Relaxed surfaces of Te2SiGe (P63mc)

Miller indices refer to the conventional cell with roughly a = 4.0 Å, c = 16.5 Å. A slab's termination, or an adsorbate's site, needn't be the most stable one. Unless it was free, the lattice is the bulk crystal's, which may come from another functional.

A (0001) slab (2 Ge, 2 Si and 4 Te atoms), relaxed in r2SCAN with the first 4 atoms held:
8
Lattice="3.9551 0 0 -1.9776 3.4252 0 0 0 27.2805" pbc="T T F"
Ge 0 0 10.257
Te 1.978 1.142 11.77
Te 0 2.283 15.51
Si 1.978 1.142 16.94
Te 1.978 1.142 7.133
Si 0 2.283 8.561
Ge 0 0 18.638
Te 0 2.283 20.149
